Relaxed surfaces of TiO2 (P42/mnm)

Miller indices refer to the conventional cell with roughly a = 4.6 Å, c = 3.0 Å. A slab's termination, or an adsorbate's site, needn't be the most stable one. Unless it was free, the lattice is the bulk crystal's, which may come from another functional.

A (110) slab (20 O and 10 Ti atoms), relaxed in r2SCAN+rVV10:
30
Lattice="2.9511 0 0 0 6.4832 0 0 0 30.2039" pbc="T T F"
O 0 0 7.34
Ti 1.476 0 8.405
O 1.476 2.026 8.451
O 1.476 4.457 8.451
Ti 0 3.242 8.77
O 0 0 9.885
O 0 3.242 10.573
Ti 0 0 11.741
O 1.476 1.299 11.844
O 1.476 5.184 11.844
Ti 1.476 3.242 11.932
O 0 3.242 13.118
O 0 0 13.827
Ti 1.476 0 15.102
O 1.476 1.996 15.102
Ti 0 3.242 15.102
O 1.476 4.488 15.102
O 0 0 16.377
O 0 3.242 17.086
Ti 1.476 3.242 18.272
O 1.476 1.299 18.36
O 1.476 5.184 18.36
Ti 0 0 18.463
O 0 3.242 19.63
O 0 0 20.319
Ti 0 3.242 21.434
Ti 1.476 0 21.799
O 1.476 2.026 21.753
O 1.476 4.457 21.753
O 0 0 22.864

A (100) slab (12 O and 6 Ti atoms), relaxed in r2SCAN+rVV10:
18
Lattice="2.9511 0 0 0 4.5843 0 0 0 27.9551" pbc="T T F"
O 1.476 3.918 7.291
Ti 0 4.424 8.262
O 1.476 1.038 9.045
O 0 3.237 9.651
Ti 1.476 2.177 10.502
O 0 1.368 11.393
O 1.476 3.67 11.943
Ti 0 4.483 12.843
O 1.476 0.9 13.712
O 0 3.192 14.243
Ti 1.476 2.191 15.112
O 0 1.378 16.012
O 1.476 3.66 16.562
Ti 0 4.469 17.453
O 1.476 0.944 18.304
O 0 3.33 18.91
Ti 1.476 2.132 19.693
O 0 1.626 20.664

A (110) slab (28 O and 14 Ti atoms), relaxed in r2SCAN+rVV10 with the first 8 atoms held:
42
Lattice="2.9511 0 0 0 6.4832 0 0 0 36.6871" pbc="T T F"
O 0 0 16.371
O 0 3.242 17.075
Ti 0 0 18.344
O 1.476 1.269 18.344
Ti 1.476 3.242 18.344
O 1.476 5.214 18.344
O 0 3.242 19.612
O 0 0 20.316
O 0 0 7.299
Ti 1.476 0 8.361
O 1.476 2.023 8.439
O 1.476 4.46 8.439
Ti 0 3.242 8.767
O 0 0 9.847
O 0 3.242 10.564
Ti 0 0 11.684
O 1.476 1.292 11.824
O 1.476 5.191 11.824
Ti 1.476 3.242 11.945
O 0 3.242 13.112
O 0 0 13.82
Ti 1.476 0 15.047
O 1.476 1.988 15.087
O 1.476 4.495 15.087
Ti 0 3.242 15.155
Ti 0 3.242 21.532
Ti 1.476 0 21.64
O 1.476 1.988 21.6
O 1.476 4.495 21.6
O 0 0 22.867
O 0 3.242 23.576
Ti 1.476 3.242 24.742
O 1.476 1.292 24.863
O 1.476 5.191 24.863
Ti 0 0 25.003
O 0 3.242 26.123
O 0 0 26.84
Ti 0 3.242 27.92
O 1.476 2.023 28.248
O 1.476 4.46 28.248
Ti 1.476 0 28.326
O 0 0 29.388
